Relaxed structures from a DFT study of these cases:
- a single Mo adatom on TiN(111), with a full layer of O in the places of the next N
- a 2-atom Mo cluster on TiN(111), with a full layer of O in the places of the next N
- a 3-atom Mo cluster on TiN(111), with a full layer of O in the places of the next N
- a 4-atom Mo cluster on TiN(111), with a full layer of O in the places of the next N
- a 5-atom Mo cluster on TiN(111), with a full layer of O in the places of the next N
- a 6-atom Mo cluster on TiN(111), with a full layer of O in the places of the next N

They can include metastable forms and reference structures, such as a clean host or a free molecule. Learned potentials proposed many of the starting structures, and made any amorphous part.

A slab (Mo4N36O24Ti48, net moment 0.6 μB), relaxed in RPBE with the first 48 atoms held:
112
Lattice="10.3475 0 0 -5.1737 8.9612 0 0 0 27.7" pbc="T T F"
O 1.725 0 2
O 6.898 0 2
O -0.862 1.494 2
O 4.311 1.494 2
O 1.725 2.987 2
O 6.898 2.987 2
O -0.862 4.481 2
O 4.311 4.481 2
O -3.449 5.974 2
O 1.725 5.974 2
O -0.862 7.468 2
O 4.311 7.468 2
Ti 3.449 0 2.95
Ti 8.623 0 2.95
Ti 0.862 1.494 2.95
Ti 6.036 1.494 2.95
Ti -1.725 2.987 2.95
Ti 3.449 2.987 2.95
Ti 0.862 4.481 2.95
Ti 6.036 4.481 2.95
Ti -1.725 5.974 2.95
Ti 3.449 5.974 2.95
Ti -4.312 7.468 2.95
Ti 0.862 7.468 2.95
N 0 0 4.17
N 5.174 0 4.17
N 2.587 1.494 4.17
N 7.761 1.494 4.17
N 0 2.987 4.17
N 5.174 2.987 4.17
N -2.587 4.481 4.17
N 2.587 4.481 4.17
N 0 5.974 4.17
N 5.174 5.974 4.17
N -2.587 7.468 4.17
N 2.587 7.468 4.17
Ti 1.725 0 5.389
Ti 6.898 0 5.389
Ti -0.862 1.494 5.389
Ti 4.311 1.494 5.389
Ti 1.725 2.987 5.389
Ti 6.898 2.987 5.389
Ti -0.862 4.481 5.389
Ti 4.311 4.481 5.389
Ti -3.449 5.974 5.389
Ti 1.725 5.974 5.389
Ti -0.862 7.468 5.389
Ti 4.311 7.468 5.389
N 8.62 0.002 6.648
N 0.855 1.493 6.645
N 6.036 1.49 6.638
N -1.719 2.989 6.645
N 3.446 2.986 6.639
N 0.866 4.479 6.648
N 6.039 4.486 6.64
N -1.717 5.971 6.646
N 3.448 5.979 6.645
N 0.866 7.461 6.646
N 6.031 7.472 6.646
N -1.727 8.957 6.64
Ti 10.339 -0.001 7.894
Ti 2.58 1.487 7.878
Ti 7.76 1.503 7.88
Ti 0.002 2.994 7.917
Ti 5.176 2.992 7.867
Ti 2.595 4.484 7.881
Ti 7.76 4.478 7.877
Ti 0.004 5.965 7.898
Ti 5.171 5.972 7.878
Ti -2.593 7.455 7.876
Ti 2.592 7.47 7.918
Ti -0.002 8.952 7.875
N 1.726 0.011 9.139
N 4.298 1.47 9.102
N 1.708 2.987 9.136
N 6.912 2.983 9.109
N 4.302 4.489 9.11
N -3.443 5.983 9.12
N -0.854 7.472 9.141
N 1.733 8.946 9.134
N 9.479 1.498 9.161
N -0.855 4.483 9.154
N 1.731 5.971 9.161
N 4.309 7.476 9.15
Ti 6.034 4.473 10.236
Ti 6.035 1.445 10.263
Ti 3.41 2.959 10.261
Ti -4.317 7.509 10.342
Ti 8.618 0.024 10.411
Ti 0.854 1.504 10.431
Ti -1.718 2.996 10.392
Ti 0.885 4.489 10.411
Ti -1.688 5.99 10.35
Ti 3.452 5.987 10.386
Ti 0.873 7.465 10.429
Ti -1.733 8.944 10.418
O -0.004 0.014 11.388
O 5.169 0.006 11.378
O 2.593 1.49 11.377
O 5.144 2.93 11.385
O 0.005 2.991 11.395
O 0.014 5.978 11.392
O -2.6 7.447 11.398
O 2.589 7.474 11.394
O 7.664 1.567 11.491
O 2.709 4.432 11.513
O -2.592 4.532 11.512
O 5.225 6.007 11.501
Mo 6.408 5.157 12.993
Mo 6.24 2.639 13.328
Mo 4.268 3.811 13.276
Mo 5.693 4.036 15.126

A slab (Mo4N36O24Ti48), relaxed in PBEsol with the first 48 atoms held:
112
Lattice="10.3475 0 0 -5.1737 8.9612 0 0 0 27.7" pbc="T T F"
O 1.725 0 2
O 6.898 0 2
O -0.862 1.494 2
O 4.311 1.494 2
O 1.725 2.987 2
O 6.898 2.987 2
O -0.862 4.481 2
O 4.311 4.481 2
O -3.449 5.974 2
O 1.725 5.974 2
O -0.862 7.468 2
O 4.311 7.468 2
Ti 3.449 0 2.95
Ti 8.623 0 2.95
Ti 0.862 1.494 2.95
Ti 6.036 1.494 2.95
Ti -1.725 2.987 2.95
Ti 3.449 2.987 2.95
Ti 0.862 4.481 2.95
Ti 6.036 4.481 2.95
Ti -1.725 5.974 2.95
Ti 3.449 5.974 2.95
Ti -4.312 7.468 2.95
Ti 0.862 7.468 2.95
N 0 0 4.17
N 5.174 0 4.17
N 2.587 1.494 4.17
N 7.761 1.494 4.17
N 0 2.987 4.17
N 5.174 2.987 4.17
N -2.587 4.481 4.17
N 2.587 4.481 4.17
N 0 5.974 4.17
N 5.174 5.974 4.17
N -2.587 7.468 4.17
N 2.587 7.468 4.17
Ti 1.725 0 5.389
Ti 6.898 0 5.389
Ti -0.862 1.494 5.389
Ti 4.311 1.494 5.389
Ti 1.725 2.987 5.389
Ti 6.898 2.987 5.389
Ti -0.862 4.481 5.389
Ti 4.311 4.481 5.389
Ti -3.449 5.974 5.389
Ti 1.725 5.974 5.389
Ti -0.862 7.468 5.389
Ti 4.311 7.468 5.389
N 8.617 0.01 6.601
N 0.862 1.494 6.6
N 6.032 1.493 6.598
N -1.722 2.99 6.598
N 3.45 2.983 6.598
N 0.874 4.481 6.601
N 6.036 4.481 6.597
N -1.722 5.971 6.598
N 3.45 5.978 6.598
N 0.862 7.468 6.6
N 6.032 7.469 6.598
N -1.73 8.952 6.601
Ti 5.171 0.001 7.8
Ti 10.344 0.001 7.801
Ti 2.588 1.492 7.801
Ti 7.748 1.515 7.813
Ti 0 2.99 7.799
Ti 5.172 2.985 7.798
Ti -2.583 4.481 7.798
Ti 2.611 4.481 7.813
Ti 0.001 5.972 7.802
Ti 5.172 5.979 7.798
Ti -2.599 7.447 7.813
Ti 2.588 7.47 7.8
N 6.892 0.006 9.027
N -0.864 1.502 9.027
N 4.289 1.455 9.012
N 1.733 2.985 9.028
N 6.892 2.997 9.032
N -0.818 4.481 9.012
N 4.323 4.481 9.032
N 1.733 5.977 9.027
N 6.892 5.965 9.031
N -0.864 7.459 9.028
N 4.289 7.506 9.011
N -3.456 8.956 9.027
Ti 6.035 4.481 10.136
Ti 5.99 1.455 10.19
Ti 3.439 2.929 10.19
Ti -1.667 3.007 10.188
Ti -1.669 5.954 10.191
Ti 3.436 6.033 10.187
Ti 5.991 7.507 10.189
Ti 8.595 0.048 10.275
Ti 0.863 1.494 10.285
Ti 0.92 4.48 10.275
Ti 0.862 7.468 10.285
Ti -1.753 8.91 10.275
O -0.017 0.039 11.195
O 2.561 1.46 11.195
O 0.042 2.982 11.195
O 0.042 5.979 11.195
O 2.561 7.502 11.195
O -0.017 8.922 11.195
O 7.745 1.52 11.337
O 2.618 4.481 11.338
O -2.602 7.442 11.339
O 4.984 2.656 11.58
O -2.204 4.481 11.581
O 4.983 6.305 11.579
Mo 6.789 3.178 12.382
Mo 4.533 4.48 12.381
Mo 6.789 5.784 12.377
Mo 6.035 4.474 14.218

A slab (Mo5N36O24Ti48, net moment 0.9 μB), relaxed in r2SCAN+rVV10 with the first 48 atoms held:
113
Lattice="10.3475 0 0 -5.1737 8.9612 0 0 0 27.7" pbc="T T F"
O 1.725 0 2
O 6.898 0 2
O -0.862 1.494 2
O 4.311 1.494 2
O 1.725 2.987 2
O 6.898 2.987 2
O -0.862 4.481 2
O 4.311 4.481 2
O -3.449 5.974 2
O 1.725 5.974 2
O -0.862 7.468 2
O 4.311 7.468 2
Ti 3.449 0 2.95
Ti 8.623 0 2.95
Ti 0.862 1.494 2.95
Ti 6.036 1.494 2.95
Ti -1.725 2.987 2.95
Ti 3.449 2.987 2.95
Ti 0.862 4.481 2.95
Ti 6.036 4.481 2.95
Ti -1.725 5.974 2.95
Ti 3.449 5.974 2.95
Ti -4.312 7.468 2.95
Ti 0.862 7.468 2.95
N 0 0 4.17
N 5.174 0 4.17
N 2.587 1.494 4.17
N 7.761 1.494 4.17
N 0 2.987 4.17
N 5.174 2.987 4.17
N -2.587 4.481 4.17
N 2.587 4.481 4.17
N 0 5.974 4.17
N 5.174 5.974 4.17
N -2.587 7.468 4.17
N 2.587 7.468 4.17
Ti 1.725 0 5.389
Ti 6.898 0 5.389
Ti -0.862 1.494 5.389
Ti 4.311 1.494 5.389
Ti 1.725 2.987 5.389
Ti 6.898 2.987 5.389
Ti -0.862 4.481 5.389
Ti 4.311 4.481 5.389
Ti -3.449 5.974 5.389
Ti 1.725 5.974 5.389
Ti -0.862 7.468 5.389
Ti 4.311 7.468 5.389
N 3.445 0.002 6.612
N 0.86 1.498 6.61
N 6.033 1.489 6.61
N 3.451 2.989 6.61
N 8.618 2.985 6.612
N 0.864 4.483 6.614
N 6.038 4.476 6.612
N -1.728 5.974 6.614
N 3.455 5.974 6.614
N -4.31 7.471 6.611
N 0.863 7.465 6.614
N 3.451 8.96 6.61
Ti 0.003 0.006 7.829
Ti 2.58 1.503 7.836
Ti 7.752 1.484 7.836
Ti -0.01 2.997 7.827
Ti 5.177 2.98 7.832
Ti -2.581 4.479 7.846
Ti 2.59 4.481 7.831
Ti -0.009 5.974 7.844
Ti 5.195 5.974 7.831
Ti -2.582 7.47 7.844
Ti 2.59 7.467 7.829
Ti -0.01 8.951 7.826
N 6.908 0.009 9.057
N 4.313 1.503 9.062
N 9.486 1.484 9.061
N 1.734 2.979 9.059
N 6.892 2.992 9.057
N -0.859 4.474 9.065
N 4.306 4.48 9.069
N 1.735 5.973 9.056
N 6.89 5.974 9.065
N -0.859 7.474 9.063
N 4.305 7.468 9.067
N -3.457 8.957 9.055
Ti 3.434 0.025 10.228
Ti 8.608 2.962 10.233
Ti 0.897 4.447 10.229
Ti -1.743 5.976 10.198
Ti 0.899 7.504 10.224
Ti 8.63 0.004 10.33
Ti 0.888 1.46 10.266
Ti 6.061 1.528 10.269
Ti 3.455 2.983 10.33
Ti 5.998 4.485 10.271
Ti 3.446 5.974 10.315
Ti 5.997 7.464 10.27
O -0.002 0.003 11.264
O 2.579 1.512 11.261
O 7.752 1.474 11.261
O 5.173 2.983 11.268
O 2.59 4.481 11.264
O 7.759 4.454 11.35
O 0.046 5.979 11.252
O 5.179 5.975 11.261
O -2.603 7.5 11.342
O 2.591 7.466 11.261
O 5.16 0.018 11.36
O -0.016 2.957 11.36
Mo -0.142 5.98 13.226
Mo -2.028 4.466 13.341
Mo -2.042 7.484 13.335
Mo -0.28 3.33 13.354
Mo -0.301 8.656 13.359

A slab (Mo5N36O24Ti48, net moment 1 μB), relaxed in r2SCAN+rVV10 with the first 48 atoms held:
113
Lattice="10.3475 0 0 -5.1737 8.9612 0 0 0 27.7" pbc="T T F"
O 1.725 0 2
O 6.898 0 2
O -0.862 1.494 2
O 4.311 1.494 2
O 1.725 2.987 2
O 6.898 2.987 2
O -0.862 4.481 2
O 4.311 4.481 2
O -3.449 5.974 2
O 1.725 5.974 2
O -0.862 7.468 2
O 4.311 7.468 2
Ti 3.449 0 2.95
Ti 8.623 0 2.95
Ti 0.862 1.494 2.95
Ti 6.036 1.494 2.95
Ti -1.725 2.987 2.95
Ti 3.449 2.987 2.95
Ti 0.862 4.481 2.95
Ti 6.036 4.481 2.95
Ti -1.725 5.974 2.95
Ti 3.449 5.974 2.95
Ti -4.312 7.468 2.95
Ti 0.862 7.468 2.95
N 0 0 4.17
N 5.174 0 4.17
N 2.587 1.494 4.17
N 7.761 1.494 4.17
N 0 2.987 4.17
N 5.174 2.987 4.17
N -2.587 4.481 4.17
N 2.587 4.481 4.17
N 0 5.974 4.17
N 5.174 5.974 4.17
N -2.587 7.468 4.17
N 2.587 7.468 4.17
Ti 1.725 0 5.389
Ti 6.898 0 5.389
Ti -0.862 1.494 5.389
Ti 4.311 1.494 5.389
Ti 1.725 2.987 5.389
Ti 6.898 2.987 5.389
Ti -0.862 4.481 5.389
Ti 4.311 4.481 5.389
Ti -3.449 5.974 5.389
Ti 1.725 5.974 5.389
Ti -0.862 7.468 5.389
Ti 4.311 7.468 5.389
N 3.456 0.003 6.614
N 0.866 1.493 6.608
N 6.041 1.494 6.615
N -1.725 2.99 6.611
N 3.456 2.984 6.614
N 0.859 4.484 6.609
N 6.034 4.48 6.612
N -1.729 5.978 6.611
N 3.445 5.971 6.611
N 0.86 7.468 6.612
N 6.033 7.464 6.61
N 3.449 8.958 6.611
Ti 0.005 0.008 7.824
Ti 5.184 0.005 7.847
Ti 2.581 1.493 7.834
Ti 7.775 1.493 7.832
Ti 0.005 2.979 7.823
Ti 5.185 2.981 7.847
Ti 2.583 4.467 7.826
Ti 7.758 4.483 7.835
Ti -0.011 5.977 7.831
Ti 5.163 5.971 7.831
Ti -2.591 7.48 7.826
Ti 2.585 7.465 7.836
N -0.867 4.498 9.049
N 4.306 7.451 9.049
N -0.862 1.494 9.056
N 4.32 1.494 9.072
N 1.734 2.991 9.05
N 6.885 2.989 9.069
N 4.317 4.489 9.074
N -3.446 5.967 9.066
N 1.728 5.982 9.066
N -0.857 7.459 9.074
N -3.44 8.958 9.05
N 1.711 8.96 9.069
Ti 0.874 1.494 10.169
Ti 8.587 3.033 10.203
Ti 0.869 4.505 10.225
Ti 6.042 7.446 10.223
Ti 3.413 8.916 10.203
Ti 6.05 1.494 10.316
Ti 3.477 3.015 10.256
Ti 6.034 4.483 10.339
Ti -1.729 5.994 10.326
Ti 3.445 5.957 10.324
Ti 0.86 7.468 10.337
Ti -1.697 8.934 10.256
O 5.182 0 11.269
O 2.626 1.494 11.344
O 5.182 2.99 11.268
O -0.026 3.051 11.337
O -2.586 4.493 11.259
O 2.556 4.461 11.284
O -0.004 5.963 11.273
O 5.171 5.987 11.273
O -2.617 7.488 11.285
O 2.588 7.457 11.259
O 5.148 8.898 11.337
O 7.855 1.494 11.374
Mo -0.776 1.495 12.749
Mo 2.012 1.494 13.281
Mo 0.604 3.299 13.549
Mo -4.571 8.651 13.548
Mo -0.291 1.494 14.957

A slab (Mo5N36O24Ti48, net moment 1 μB), relaxed in RPBE with the first 48 atoms held:
113
Lattice="10.3475 0 0 -5.1737 8.9612 0 0 0 27.7" pbc="T T F"
O 1.725 0 2
O 6.898 0 2
O -0.862 1.494 2
O 4.311 1.494 2
O 1.725 2.987 2
O 6.898 2.987 2
O -0.862 4.481 2
O 4.311 4.481 2
O -3.449 5.974 2
O 1.725 5.974 2
O -0.862 7.468 2
O 4.311 7.468 2
Ti 3.449 0 2.95
Ti 8.623 0 2.95
Ti 0.862 1.494 2.95
Ti 6.036 1.494 2.95
Ti -1.725 2.987 2.95
Ti 3.449 2.987 2.95
Ti 0.862 4.481 2.95
Ti 6.036 4.481 2.95
Ti -1.725 5.974 2.95
Ti 3.449 5.974 2.95
Ti -4.312 7.468 2.95
Ti 0.862 7.468 2.95
N 0 0 4.17
N 5.174 0 4.17
N 2.587 1.494 4.17
N 7.761 1.494 4.17
N 0 2.987 4.17
N 5.174 2.987 4.17
N -2.587 4.481 4.17
N 2.587 4.481 4.17
N 0 5.974 4.17
N 5.174 5.974 4.17
N -2.587 7.468 4.17
N 2.587 7.468 4.17
Ti 1.725 0 5.389
Ti 6.898 0 5.389
Ti -0.862 1.494 5.389
Ti 4.311 1.494 5.389
Ti 1.725 2.987 5.389
Ti 6.898 2.987 5.389
Ti -0.862 4.481 5.389
Ti 4.311 4.481 5.389
Ti -3.449 5.974 5.389
Ti 1.725 5.974 5.389
Ti -0.862 7.468 5.389
Ti 4.311 7.468 5.389
N 3.445 0.001 6.644
N 8.624 0 6.643
N 0.861 1.498 6.643
N 6.034 1.489 6.643
N 3.451 2.988 6.643
N 8.619 2.986 6.645
N 0.863 4.483 6.646
N 6.039 4.476 6.644
N -1.727 5.974 6.646
N 3.455 5.974 6.647
N -4.309 7.472 6.644
N 0.863 7.465 6.646
Ti 0.003 0.005 7.883
Ti 2.58 1.502 7.893
Ti 7.753 1.485 7.893
Ti -0.009 2.997 7.881
Ti 5.177 2.982 7.884
Ti -2.58 4.481 7.897
Ti 2.59 4.481 7.881
Ti -0.009 5.974 7.901
Ti 5.198 5.975 7.887
Ti -2.58 7.468 7.897
Ti 2.589 7.468 7.88
Ti -0.009 8.951 7.881
N 1.717 0 9.129
N 6.906 0.005 9.131
N 4.314 1.503 9.134
N 9.487 1.484 9.134
N 1.733 2.983 9.131
N 6.891 2.988 9.13
N -0.86 4.475 9.139
N 4.309 4.481 9.14
N 1.733 5.974 9.13
N 6.891 5.974 9.138
N -0.86 7.473 9.138
N 4.309 7.468 9.139
Ti 3.438 0.022 10.324
Ti 8.612 2.966 10.326
Ti 0.894 4.445 10.324
Ti -1.746 5.974 10.288
Ti 0.895 7.503 10.322
Ti 8.628 0.006 10.416
Ti 0.883 1.465 10.362
Ti 6.056 1.523 10.363
Ti 3.454 2.982 10.415
Ti 6 4.482 10.364
Ti 3.446 5.974 10.405
Ti 6 7.466 10.364
O 10.345 0.001 11.388
O 2.577 1.513 11.381
O 7.75 1.474 11.381
O 5.172 2.987 11.389
O 2.593 4.482 11.384
O 0.042 5.975 11.393
O 5.179 5.975 11.383
O 2.593 7.466 11.383
O 5.146 0.021 11.518
O -0.026 2.963 11.517
O 7.767 4.45 11.493
O -2.583 7.502 11.492
Mo -0.157 5.98 13.383
Mo -0.288 3.31 13.547
Mo -2.057 4.46 13.52
Mo -2.061 7.494 13.52
Mo -0.293 8.654 13.545

A slab (Mo5N36O24Ti48, net moment 0.3 μB), relaxed in PBEsol with the first 48 atoms held:
113
Lattice="10.3475 0 0 -5.1737 8.9612 0 0 0 27.7" pbc="T T F"
O 1.725 0 2
O 6.898 0 2
O -0.862 1.494 2
O 4.311 1.494 2
O 1.725 2.987 2
O 6.898 2.987 2
O -0.862 4.481 2
O 4.311 4.481 2
O -3.449 5.974 2
O 1.725 5.974 2
O -0.862 7.468 2
O 4.311 7.468 2
Ti 3.449 0 2.95
Ti 8.623 0 2.95
Ti 0.862 1.494 2.95
Ti 6.036 1.494 2.95
Ti -1.725 2.987 2.95
Ti 3.449 2.987 2.95
Ti 0.862 4.481 2.95
Ti 6.036 4.481 2.95
Ti -1.725 5.974 2.95
Ti 3.449 5.974 2.95
Ti -4.312 7.468 2.95
Ti 0.862 7.468 2.95
N 0 0 4.17
N 5.174 0 4.17
N 2.587 1.494 4.17
N 7.761 1.494 4.17
N 0 2.987 4.17
N 5.174 2.987 4.17
N -2.587 4.481 4.17
N 2.587 4.481 4.17
N 0 5.974 4.17
N 5.174 5.974 4.17
N -2.587 7.468 4.17
N 2.587 7.468 4.17
Ti 1.725 0 5.389
Ti 6.898 0 5.389
Ti -0.862 1.494 5.389
Ti 4.311 1.494 5.389
Ti 1.725 2.987 5.389
Ti 6.898 2.987 5.389
Ti -0.862 4.481 5.389
Ti 4.311 4.481 5.389
Ti -3.449 5.974 5.389
Ti 1.725 5.974 5.389
Ti -0.862 7.468 5.389
Ti 4.311 7.468 5.389
N 3.446 0 6.599
N 8.625 0.002 6.595
N 0.861 1.497 6.596
N 6.034 1.49 6.596
N 3.451 2.986 6.595
N 8.619 2.988 6.599
N 0.863 4.483 6.602
N 6.039 4.477 6.597
N -1.726 5.974 6.603
N 3.455 5.974 6.6
N -4.308 7.472 6.597
N 0.862 7.465 6.602
Ti 0.002 0.005 7.806
Ti 2.582 1.501 7.811
Ti 7.755 1.486 7.812
Ti -0.008 2.996 7.807
Ti 5.176 2.983 7.806
Ti -2.583 4.48 7.822
Ti 2.594 4.479 7.798
Ti -0.006 5.974 7.826
Ti 5.196 5.974 7.809
Ti -2.583 7.469 7.822
Ti 2.593 7.47 7.798
Ti -0.009 8.952 7.807
N 6.907 0.008 9.022
N 4.313 1.504 9.024
N 9.487 1.483 9.024
N 1.734 2.979 9.022
N 6.89 2.988 9.021
N -0.86 4.474 9.036
N 4.307 4.481 9.028
N 1.735 5.974 9.022
N 6.892 5.974 9.033
N -0.86 7.474 9.036
N 4.306 7.468 9.028
N -3.457 8.96 9.021
Ti 3.434 0.032 10.193
Ti 0.886 1.453 10.226
Ti 6.059 1.533 10.226
Ti 8.606 2.955 10.194
Ti 0.901 4.43 10.205
Ti 5.988 4.486 10.226
Ti -1.747 5.974 10.162
Ti 0.902 7.518 10.203
Ti 5.989 7.462 10.225
Ti 8.627 0.007 10.27
Ti 3.453 2.98 10.269
Ti 3.442 5.974 10.257
O 2.575 1.514 11.215
O 7.749 1.473 11.216
O 5.171 2.989 11.218
O 2.592 4.481 11.217
O 0.066 5.974 11.16
O 5.176 5.974 11.215
O 2.592 7.467 11.217
O 5.171 8.959 11.218
O 5.147 0.042 11.33
O -0.026 2.946 11.329
O 7.753 4.441 11.309
O -2.594 7.507 11.309
Mo -0.151 5.975 13.102
Mo -0.271 3.352 13.289
Mo -2.038 4.494 13.264
Mo -2.039 7.455 13.265
Mo -0.272 8.598 13.29

A slab (Mo5N36O24Ti48, net moment 0.9 μB), relaxed in RPBE with the first 48 atoms held:
113
Lattice="10.3475 0 0 -5.1737 8.9612 0 0 0 27.7" pbc="T T F"
O 1.725 0 2
O 6.898 0 2
O -0.862 1.494 2
O 4.311 1.494 2
O 1.725 2.987 2
O 6.898 2.987 2
O -0.862 4.481 2
O 4.311 4.481 2
O -3.449 5.974 2
O 1.725 5.974 2
O -0.862 7.468 2
O 4.311 7.468 2
Ti 3.449 0 2.95
Ti 8.623 0 2.95
Ti 0.862 1.494 2.95
Ti 6.036 1.494 2.95
Ti -1.725 2.987 2.95
Ti 3.449 2.987 2.95
Ti 0.862 4.481 2.95
Ti 6.036 4.481 2.95
Ti -1.725 5.974 2.95
Ti 3.449 5.974 2.95
Ti -4.312 7.468 2.95
Ti 0.862 7.468 2.95
N 0 0 4.17
N 5.174 0 4.17
N 2.587 1.494 4.17
N 7.761 1.494 4.17
N 0 2.987 4.17
N 5.174 2.987 4.17
N -2.587 4.481 4.17
N 2.587 4.481 4.17
N 0 5.974 4.17
N 5.174 5.974 4.17
N -2.587 7.468 4.17
N 2.587 7.468 4.17
Ti 1.725 0 5.389
Ti 6.898 0 5.389
Ti -0.862 1.494 5.389
Ti 4.311 1.494 5.389
Ti 1.725 2.987 5.389
Ti 6.898 2.987 5.389
Ti -0.862 4.481 5.389
Ti 4.311 4.481 5.389
Ti -3.449 5.974 5.389
Ti 1.725 5.974 5.389
Ti -0.862 7.468 5.389
Ti 4.311 7.468 5.389
N 3.455 0.004 6.647
N 0.867 1.494 6.643
N 6.043 1.494 6.647
N -1.724 2.989 6.644
N 3.455 2.983 6.647
N 0.859 4.482 6.643
N 6.034 4.48 6.644
N -1.729 5.978 6.643
N 3.445 5.97 6.643
N 0.86 7.468 6.644
N 6.032 7.467 6.643
N 3.449 8.96 6.644
Ti 0.004 0.008 7.881
Ti 5.184 0.007 7.9
Ti 2.583 1.494 7.889
Ti 7.776 1.493 7.889
Ti 0.004 2.979 7.881
Ti 5.184 2.981 7.9
Ti -2.588 4.483 7.889
Ti 2.583 4.467 7.88
Ti -0.01 5.976 7.884
Ti 5.164 5.972 7.884
Ti -2.591 7.481 7.88
Ti 2.585 7.465 7.889
N 1.732 0 9.126
N -0.86 1.494 9.132
N 4.321 1.494 9.148
N 1.732 2.987 9.126
N 6.888 2.989 9.142
N -0.868 4.496 9.123
N 4.316 4.486 9.145
N 1.726 5.979 9.137
N 6.9 5.969 9.137
N -0.858 7.463 9.145
N 4.306 7.452 9.123
N 1.714 8.96 9.142
Ti 0.873 1.494 10.273
Ti 8.591 3.028 10.3
Ti 0.867 4.502 10.318
Ti 6.041 7.447 10.317
Ti 3.417 8.921 10.301
Ti 6.044 1.494 10.403
Ti 3.474 3.01 10.353
Ti 6.034 4.481 10.426
Ti -1.729 5.991 10.413
Ti 3.444 5.958 10.412
Ti 0.86 7.468 10.425
Ti -1.7 8.938 10.353
O 5.184 2.989 11.393
O -2.588 4.492 11.381
O 2.561 4.467 11.401
O -0.005 5.967 11.393
O 5.169 5.981 11.393
O -2.613 7.481 11.401
O 2.586 7.457 11.382
O 0.01 8.959 11.393
O 2.622 1.494 11.508
O 7.848 1.494 11.517
O -0.02 3.046 11.486
O 5.153 8.902 11.486
Mo -0.802 1.494 12.932
Mo 2.002 1.494 13.475
Mo 0.597 3.303 13.761
Mo -4.578 8.647 13.761
Mo -0.331 1.494 15.171

A slab (Mo5N36O24Ti48, net moment 1 μB), relaxed in PBEsol with the first 48 atoms held:
113
Lattice="10.3475 0 0 -5.1737 8.9612 0 0 0 27.7" pbc="T T F"
O 1.725 0 2
O 6.898 0 2
O -0.862 1.494 2
O 4.311 1.494 2
O 1.725 2.987 2
O 6.898 2.987 2
O -0.862 4.481 2
O 4.311 4.481 2
O -3.449 5.974 2
O 1.725 5.974 2
O -0.862 7.468 2
O 4.311 7.468 2
Ti 3.449 0 2.95
Ti 8.623 0 2.95
Ti 0.862 1.494 2.95
Ti 6.036 1.494 2.95
Ti -1.725 2.987 2.95
Ti 3.449 2.987 2.95
Ti 0.862 4.481 2.95
Ti 6.036 4.481 2.95
Ti -1.725 5.974 2.95
Ti 3.449 5.974 2.95
Ti -4.312 7.468 2.95
Ti 0.862 7.468 2.95
N 0 0 4.17
N 5.174 0 4.17
N 2.587 1.494 4.17
N 7.761 1.494 4.17
N 0 2.987 4.17
N 5.174 2.987 4.17
N -2.587 4.481 4.17
N 2.587 4.481 4.17
N 0 5.974 4.17
N 5.174 5.974 4.17
N -2.587 7.468 4.17
N 2.587 7.468 4.17
Ti 1.725 0 5.389
Ti 6.898 0 5.389
Ti -0.862 1.494 5.389
Ti 4.311 1.494 5.389
Ti 1.725 2.987 5.389
Ti 6.898 2.987 5.389
Ti -0.862 4.481 5.389
Ti 4.311 4.481 5.389
Ti -3.449 5.974 5.389
Ti 1.725 5.974 5.389
Ti -0.862 7.468 5.389
Ti 4.311 7.468 5.389
N 3.454 0.005 6.601
N 0.866 1.494 6.6
N 6.043 1.494 6.602
N -1.724 2.989 6.599
N 3.454 2.982 6.601
N 0.858 4.481 6.597
N 6.034 4.481 6.596
N -1.729 5.978 6.597
N 3.445 5.971 6.597
N 0.861 7.468 6.596
N 6.032 7.468 6.597
N 3.45 8.96 6.599
Ti 0.003 0.01 7.81
Ti 5.184 0.005 7.82
Ti 2.583 1.494 7.817
Ti 7.778 1.494 7.818
Ti 0.003 2.978 7.81
Ti 5.185 2.983 7.82
Ti 2.583 4.468 7.801
Ti 7.757 4.483 7.81
Ti -0.008 5.977 7.806
Ti 5.166 5.971 7.805
Ti -2.591 7.48 7.801
Ti 2.584 7.465 7.811
N 1.731 0.002 9.021
N -0.855 1.494 9.038
N 4.322 1.494 9.035
N 1.731 2.986 9.021
N 6.886 2.99 9.032
N -0.87 4.499 9.013
N 4.316 4.488 9.035
N -3.446 5.967 9.028
N 1.728 5.982 9.028
N 4.304 7.449 9.014
N -0.857 7.461 9.035
N 1.712 8.958 9.032
Ti 0.875 1.494 10.155
Ti 3.477 3.016 10.214
Ti 8.582 3.038 10.165
Ti 0.87 4.511 10.178
Ti 6.043 7.438 10.178
Ti -1.697 8.933 10.214
Ti 3.408 8.911 10.165
Ti 6.041 1.494 10.26
Ti 6.034 4.482 10.286
Ti -1.729 5.991 10.274
Ti 3.444 5.958 10.273
Ti 0.86 7.468 10.285
O 5.184 2.991 11.218
O -2.589 4.495 11.215
O 2.555 4.461 11.239
O -0.005 5.968 11.223
O 5.169 5.981 11.223
O -2.618 7.487 11.239
O 2.585 7.454 11.215
O 0.01 8.958 11.218
O 2.667 1.494 11.315
O 7.833 1.494 11.347
O -0.028 3.089 11.315
O 5.146 8.86 11.315
Mo -0.807 1.494 12.633
Mo 1.963 1.494 13.196
Mo 0.585 3.279 13.452
Mo -4.589 8.67 13.452
Mo -0.34 1.494 14.854
